Relaxed point defects in HfScN (R3m)

Each is one defect in a periodic cell, named by the atoms that it adds and removes. Nearby atoms may have rearranged, and its site needn't be the most stable one. Unless it was free, the lattice is the bulk crystal's, which may come from another functional.

O in place of one N atom (Hf27N26OSc27), relaxed in LDA:
81
Lattice="-3.1364 3.6216 15.2271 -7.8411 -4.5271 15.2271 -1.5682 -0.9054 30.4541" pbc="T T T"
N -1.559 -0.9 6.403
Hf -3.137 -1.811 10.273
Hf -1.567 0.905 10.274
Hf -4.705 -2.716 12.69
Hf -3.137 0 12.69
Hf -6.27 -1.81 15.219
Hf -3.136 -1.811 15.222
Hf -4.704 0.902 15.219
Hf -1.569 0.902 15.219
N -6.279 -3.625 16.473
N -4.706 -0.905 16.463
N -1.567 -0.905 16.463
N -3.137 1.818 16.473
Sc -4.705 -2.716 17.772
Sc -3.137 0 17.772
O -7.841 -4.527 19.05
N -6.28 -1.822 19.054
N -3.137 -1.811 19.054
N -4.699 0.917 19.055
Sc -6.25 -3.608 20.291
Sc -4.704 -0.906 20.268
Sc -1.569 -0.906 20.268
Sc -3.136 1.784 20.291
N -7.841 -2.727 21.629
N -4.712 -2.72 21.63
N -6.272 -0.001 21.647
N -3.136 0.008 21.63
Sc -7.84 -4.527 22.781
Sc -6.273 -1.806 22.783
Sc -3.136 -1.81 22.774
Sc -4.708 0.905 22.783
Hf -6.274 -3.622 25.501
Hf -7.841 -0.905 25.499
Hf -4.704 -0.906 25.498
Hf -1.569 -0.906 25.497
Hf -3.136 1.812 25.501
Hf -7.842 -4.527 27.917
Hf -9.41 -1.81 27.915
Hf -6.273 -1.811 27.916
Hf -3.136 -1.81 27.914
Hf -4.705 0.905 27.917
Hf -7.839 -0.903 30.446
Hf -4.707 -0.904 30.446
Hf -1.569 -0.906 30.449
Hf -3.14 1.811 30.446
Hf -6.273 -3.622 30.451
N -7.844 -2.714 31.699
N -4.701 -2.714 31.699
N -6.273 -0.001 31.69
N -3.131 -0.004 31.7
Sc -7.84 -4.527 32.999
Sc -9.388 -1.823 32.981
Sc -6.273 -1.812 32.999
Sc -3.158 -1.823 32.981
Sc -4.705 0.905 32.999
N -9.415 -3.61 34.281
N -6.273 -3.622 34.284
N -7.854 -0.906 34.282
N -4.692 -0.906 34.282
Sc -7.841 -2.716 35.497
Sc -4.704 -2.716 35.497
Sc -6.273 0.001 35.495
Sc -3.159 0.013 35.518
N -7.843 -4.528 36.873
N -9.419 -1.805 36.856
N -6.273 -1.809 36.874
N -4.698 0.902 36.857
Sc -9.404 -3.622 38.01
Sc -6.272 -3.621 38.008
Sc -7.837 -0.908 38.01
Sc -4.707 -0.908 38.01
Hf -7.841 -2.716 40.726
Hf -6.273 0 40.725
Hf -9.409 -3.623 43.142
Hf -7.841 -0.906 43.143
N -9.409 -1.815 46.926
Sc -9.409 -3.597 48.208
Sc -7.842 -0.905 48.226
N -10.971 -2.727 49.509
Sc -9.409 -1.811 50.724
Sc -10.975 -2.712 53.237
